Relaxed structures from a DFT study of one Cd atom on free-standing pristine monolayer 1H-WSe2

They can include metastable forms and reference structures, such as a clean host or a free molecule. Learned potentials proposed many of the starting structures, and made any amorphous part.

A slab (CdSe54W27), relaxed in r2SCAN+rVV10:
82
Lattice="14.8463 8.5715 0 -14.8463 8.5715 0 0 0 17" pbc="T T F"
Se -3.299 3.807 5.304
Se -0.001 3.804 5.309
Se 3.297 3.808 5.305
Se -8.25 6.663 5.305
Se -4.95 6.663 5.303
Se -1.649 6.663 5.305
Se 1.649 6.664 5.305
Se 4.948 6.664 5.304
Se 8.247 6.663 5.306
Se -13.2 9.52 5.31
Se -9.898 9.519 5.304
Se -6.6 9.52 5.304
Se -3.301 9.52 5.303
Se -0.001 9.521 5.304
Se 3.299 9.521 5.304
Se 6.597 9.52 5.304
Se 9.896 9.518 5.304
Se 13.198 9.519 5.31
Se -8.25 12.378 5.305
Se -4.95 12.378 5.306
Se -1.653 12.378 5.304
Se 1.65 12.378 5.303
Se 4.947 12.379 5.305
Se 8.248 12.377 5.304
Se -3.298 15.236 5.31
Se -0.001 15.237 5.309
Se 3.295 15.237 5.31
W -0.001 1.902 6.979
W -4.949 4.759 6.97
W -1.651 4.759 6.972
W 1.649 4.76 6.973
W 4.948 4.76 6.971
W -9.898 7.616 6.973
W -6.599 7.615 6.97
W -3.3 7.616 6.97
W -0.001 7.617 6.97
W 3.298 7.617 6.97
W 6.597 7.616 6.971
W 9.896 7.615 6.973
W -11.545 10.475 6.968
W -8.249 10.473 6.97
W -4.95 10.472 6.97
W -1.652 10.472 6.969
W 1.649 10.473 6.969
W 4.949 10.473 6.97
W 8.247 10.472 6.97
W 11.543 10.475 6.968
W -6.6 13.329 6.972
W -3.301 13.329 6.973
W -0.001 13.326 6.968
W 3.298 13.33 6.973
W 6.598 13.33 6.97
W -1.651 16.187 6.979
W 1.648 16.188 6.979
Se -3.302 3.806 8.637
Se -0.001 3.809 8.642
Se 3.299 3.807 8.637
Se -8.247 6.663 8.637
Se -4.949 6.663 8.636
Se -1.651 6.665 8.636
Se 1.649 6.666 8.637
Se 4.947 6.664 8.636
Se 8.245 6.662 8.638
Se -13.192 9.524 8.64
Se -9.897 9.522 8.637
Se -6.6 9.52 8.636
Se -3.3 9.52 8.636
Se -0.001 9.522 8.635
Se 3.299 9.522 8.636
Se 6.598 9.521 8.637
Se 9.895 9.521 8.638
Se 13.19 9.525 8.64
Se -8.25 12.377 8.637
Se -4.951 12.376 8.637
Se -1.651 12.376 8.637
Se 1.648 12.376 8.637
Se 4.949 12.377 8.637
Se 8.248 12.377 8.636
Se -3.302 15.233 8.643
Se -0.001 15.227 8.639
Se 3.3 15.234 8.642
Cd -0.004 17.132 11.697

A slab (CdSe54W27), relaxed in r2SCAN+rVV10:
82
Lattice="14.8463 8.5715 0 -14.8463 8.5715 0 0 0 17" pbc="T T F"
Se -1.627 0.943 5.34
Se -6.58 3.798 5.334
Se -3.28 3.798 5.335
Se 0.019 3.794 5.34
Se 3.318 3.798 5.335
Se -11.529 6.656 5.335
Se -8.23 6.656 5.334
Se -4.93 6.655 5.334
Se -1.631 6.654 5.335
Se 1.669 6.654 5.335
Se 4.968 6.655 5.334
Se 8.268 6.656 5.334
Se -13.181 9.514 5.34
Se -9.88 9.513 5.335
Se -6.58 9.513 5.334
Se -3.28 9.512 5.333
Se 0.019 9.511 5.334
Se 3.318 9.512 5.333
Se 6.618 9.513 5.333
Se 9.918 9.513 5.335
Se -8.229 12.37 5.334
Se -4.929 12.37 5.334
Se -1.63 12.369 5.334
Se 1.668 12.369 5.334
Se 4.967 12.37 5.333
Se -3.279 15.227 5.335
Se 0.019 15.226 5.335
W -3.281 1.895 7.001
W 0.019 1.893 7.013
W -8.23 4.751 7
W -4.931 4.751 7
W -1.633 4.75 7.001
W 1.671 4.75 7.001
W 4.969 4.751 7
W -9.879 7.608 7
W -6.58 7.608 7
W -3.281 7.608 7
W 0.019 7.606 7
W 3.319 7.608 7
W 6.618 7.608 7
W 9.917 7.608 7
W -11.527 10.466 7.001
W -8.229 10.465 7
W -4.93 10.465 6.999
W -1.631 10.464 7
W 1.669 10.464 7
W 4.968 10.465 6.999
W 8.267 10.465 7
W -6.579 13.322 7
W -3.28 13.321 7
W 0.019 13.321 7
W 3.318 13.321 7
W -1.63 16.177 7.001
W 1.668 16.177 7.001
Se -6.58 3.799 8.666
Se -3.283 3.799 8.669
Se 0.019 3.805 8.671
Se 3.321 3.799 8.669
Se -8.229 6.655 8.666
Se -4.931 6.656 8.666
Se -1.631 6.656 8.667
Se 1.669 6.656 8.667
Se 4.969 6.656 8.666
Se 8.267 6.655 8.666
Se -13.172 9.509 8.671
Se -9.877 9.513 8.667
Se -6.579 9.513 8.666
Se -3.28 9.512 8.666
Se 0.019 9.512 8.666
Se 3.319 9.512 8.666
Se 6.617 9.513 8.666
Se 9.916 9.513 8.667
Se 13.21 9.509 8.671
Se -8.228 12.37 8.666
Se -4.93 12.369 8.666
Se -1.631 12.368 8.666
Se 1.669 12.368 8.666
Se 4.968 12.369 8.666
Se -3.28 15.225 8.667
Se 0.019 15.224 8.669
Se 3.318 15.225 8.667
Cd 0.02 1.891 11.667

A slab (CdSe54W27), relaxed in r2SCAN+rVV10:
82
Lattice="14.8463 8.5715 0 -14.8463 8.5715 0 0 0 17" pbc="T T F"
Se -3.29 4.04 6.735
Se 7.983 6.526 6.715
Se 0.43 15.014 6.652
Se -1.708 1.144 6.819
Se -6.534 3.79 6.833
Se 3.265 3.782 6.833
Se 0.002 3.866 6.817
Se -11.324 6.585 6.793
Se -8.146 6.634 6.82
Se 4.861 6.618 6.824
Se 11.292 6.58 6.801
Se -4.914 6.741 6.825
Se 1.631 6.68 6.823
Se -1.619 6.756 6.829
Se -9.878 9.475 6.829
Se -6.593 9.52 6.822
Se 3.339 9.486 6.823
Se 6.62 9.479 6.832
Se -3.274 9.587 6.834
Se 0.017 9.572 6.829
Se -8.332 12.299 6.821
Se -5.032 12.349 6.829
Se 1.795 12.291 6.822
Se 5.051 12.324 6.831
Se -13.144 9.484 6.857
Se 9.943 9.467 6.9
Se -1.607 12.481 6.869
W 0.066 2 8.5
W -3.276 2.331 8.5
W -8.16 4.737 8.5
W 4.898 4.718 8.5
W 8.112 4.703 8.5
W -4.915 4.845 8.5
W 1.631 4.786 8.5
W -1.645 4.86 8.5
W 9.45 7.321 8.5
W -12.879 7.516 8.5
W -9.771 7.563 8.5
W -6.555 7.638 8.5
W 3.269 7.598 8.5
W 6.501 7.553 8.5
W -3.269 7.687 8.5
W 0.021 7.674 8.5
W 11.706 8.373 8.5
W -11.523 10.448 8.5
W -8.257 10.425 8.5
W 1.716 10.436 8.5
W 4.994 10.423 8.5
W -4.966 10.475 8.5
W -1.623 10.54 8.5
W 8.254 10.455 8.5
W -3.398 13.288 8.5
W 0.197 13.252 8.5
W 3.431 13.28 8.5
Cd -0.674 16.311 8.5
Se -13.144 9.484 10.143
Se 9.943 9.467 10.1
Se -1.607 12.48 10.13
Se -1.708 1.144 10.181
Se -6.534 3.79 10.167
Se 3.265 3.782 10.167
Se 0.002 3.866 10.183
Se -11.324 6.585 10.207
Se -8.146 6.634 10.18
Se 4.861 6.618 10.176
Se 11.292 6.58 10.2
Se -4.914 6.741 10.175
Se 1.631 6.68 10.177
Se -1.619 6.757 10.171
Se -9.878 9.475 10.17
Se -6.593 9.52 10.178
Se 3.339 9.486 10.176
Se 6.62 9.478 10.168
Se -3.274 9.587 10.166
Se 0.017 9.572 10.17
Se -8.332 12.299 10.178
Se -5.032 12.349 10.171
Se 1.795 12.291 10.177
Se 5.051 12.324 10.168
Se -3.29 4.04 10.266
Se 7.982 6.526 10.285
Se 0.43 15.014 10.348

A slab (CdSe54W27), relaxed in r2SCAN+rVV10:
82
Lattice="14.8463 8.5715 0 -14.8463 8.5715 0 0 0 17" pbc="T T F"
Se -12.631 9.398 6.111
Se 12.641 9.351 6.127
Se 0.013 15.129 6.348
Se -3.375 3.814 6.439
Se -3.447 15.115 6.417
Se 3.436 15.137 6.449
Se -1.627 6.774 6.456
Se -9.721 9.5 6.534
Se -3.314 9.532 6.533
Se 9.711 9.501 6.51
Se -5.004 12.329 6.54
Se -1.673 12.33 6.481
Se 1.697 12.335 6.511
Se -6.598 3.816 6.589
Se -8.194 6.63 6.572
Se -4.954 6.648 6.569
Se 8.177 6.632 6.567
Se 4.935 6.664 6.619
Se -6.57 9.495 6.582
Se 0.024 9.508 6.564
Se 3.31 9.509 6.586
Se 6.553 9.508 6.595
Se 4.991 12.347 6.573
Se -8.265 12.368 6.614
Se 3.279 3.874 6.673
Se 1.664 6.612 6.688
Se 0.04 3.759 6.926
Cd 0 1.064 7.11
W -1.738 16.052 7.97
W 1.721 16.114 7.968
W -1.824 4.879 8.079
W 11.389 10.463 8.113
W 0.002 13.313 8.103
W -4.896 4.73 8.223
W -9.861 7.597 8.195
W -3.298 7.638 8.195
W 9.86 7.595 8.173
W -11.377 10.47 8.154
W -4.938 10.458 8.236
W -1.654 10.473 8.191
W 1.659 10.481 8.225
W 8.2 10.473 8.25
W -6.595 13.312 8.244
W -3.331 13.291 8.155
W 3.328 13.322 8.194
W 4.964 4.774 8.3
W -6.576 7.599 8.253
W -0.014 7.627 8.255
W 6.582 7.614 8.272
W 3.317 7.655 8.29
W -8.19 10.442 8.271
W 4.94 10.479 8.266
W 6.612 13.32 8.258
W 1.685 4.806 8.489
W -0.593 2.921 9.233
Se 1.504 1.086 9.508
Se 13.042 9.385 9.704
Se 0.008 15.282 9.653
Se -11.604 6.71 9.799
Se -1.633 12.405 9.814
Se 1.623 12.423 9.838
Se -3.283 15.207 9.78
Se -3.128 3.699 9.942
Se -6.557 3.811 9.917
Se -4.905 6.643 9.89
Se -1.679 6.648 9.861
Se -8.246 6.657 9.908
Se 8.268 6.654 9.898
Se -9.869 9.473 9.899
Se -6.552 9.495 9.934
Se -3.275 9.523 9.885
Se 6.582 9.527 9.939
Se 9.861 9.495 9.86
Se -0.018 9.56 9.886
Se 3.286 9.574 9.938
Se -8.208 12.362 9.935
Se -4.922 12.37 9.888
Se 4.936 12.401 9.915
Se 3.416 3.7 9.961
Se 4.957 6.682 9.965
Se 1.664 6.815 9.982
Se 0.5 4.144 10.889

A slab (CdSe54W27), relaxed in r2SCAN+rVV10:
82
Lattice="14.8463 8.5715 0 -14.8463 8.5715 0 0 0 17" pbc="T T F"
Se 1.644 0.949 5.345
Se -3.303 3.809 5.338
Se -0.005 3.81 5.34
Se 3.293 3.809 5.34
Se 6.591 3.809 5.339
Se -8.254 6.667 5.339
Se -4.954 6.667 5.337
Se -1.654 6.668 5.338
Se 1.645 6.668 5.338
Se 4.943 6.667 5.338
Se 8.242 6.666 5.339
Se 11.542 6.667 5.34
Se -9.903 9.524 5.34
Se -6.605 9.524 5.338
Se -3.305 9.524 5.337
Se -0.005 9.526 5.338
Se 3.295 9.525 5.338
Se 6.594 9.524 5.337
Se 9.894 9.522 5.339
Se 13.193 9.524 5.341
Se -4.955 12.381 5.338
Se -1.654 12.383 5.339
Se 1.645 12.383 5.339
Se 4.944 12.382 5.339
Se 8.245 12.38 5.338
Se -0.002 15.241 5.345
Se 3.291 15.241 5.346
W -0.007 1.907 7.007
W 3.296 1.905 7.006
W -4.952 4.762 7.003
W -1.655 4.764 7.004
W 1.644 4.764 7.005
W 4.943 4.763 7.005
W 8.242 4.761 7.005
W -9.9 7.621 7.006
W -6.602 7.619 7.003
W -3.304 7.62 7.003
W -0.004 7.621 7.003
W 3.294 7.62 7.004
W 6.593 7.619 7.004
W 9.891 7.618 7.005
W 13.19 7.62 7.007
W -8.253 10.476 7.005
W -4.955 10.476 7.004
W -1.655 10.477 7.004
W 1.645 10.477 7.004
W 4.945 10.476 7.004
W 8.244 10.475 7.004
W 11.542 10.477 7.005
W -3.306 13.333 7.005
W -0.004 13.332 7.006
W 3.295 13.331 7.006
W 6.595 13.333 7.004
W 1.644 16.191 7.019
Se 1.643 0.96 8.676
Se -3.304 3.81 8.67
Se -0.006 3.813 8.672
Se 3.294 3.811 8.672
Se 6.592 3.81 8.671
Se -8.25 6.666 8.671
Se -4.952 6.667 8.669
Se -1.655 6.669 8.669
Se 1.645 6.67 8.67
Se 4.943 6.668 8.67
Se 8.241 6.665 8.67
Se 11.54 6.665 8.672
Se -9.901 9.525 8.674
Se -6.603 9.523 8.67
Se -3.304 9.524 8.67
Se -0.005 9.526 8.67
Se 3.295 9.525 8.67
Se 6.595 9.524 8.67
Se 9.892 9.523 8.671
Se 13.19 9.526 8.674
Se -4.955 12.38 8.67
Se -1.656 12.38 8.671
Se 1.645 12.38 8.673
Se 4.946 12.38 8.671
Se 8.245 12.38 8.669
Se -0.012 15.235 8.675
Se 3.302 15.234 8.676
Cd 1.625 16.199 11.663
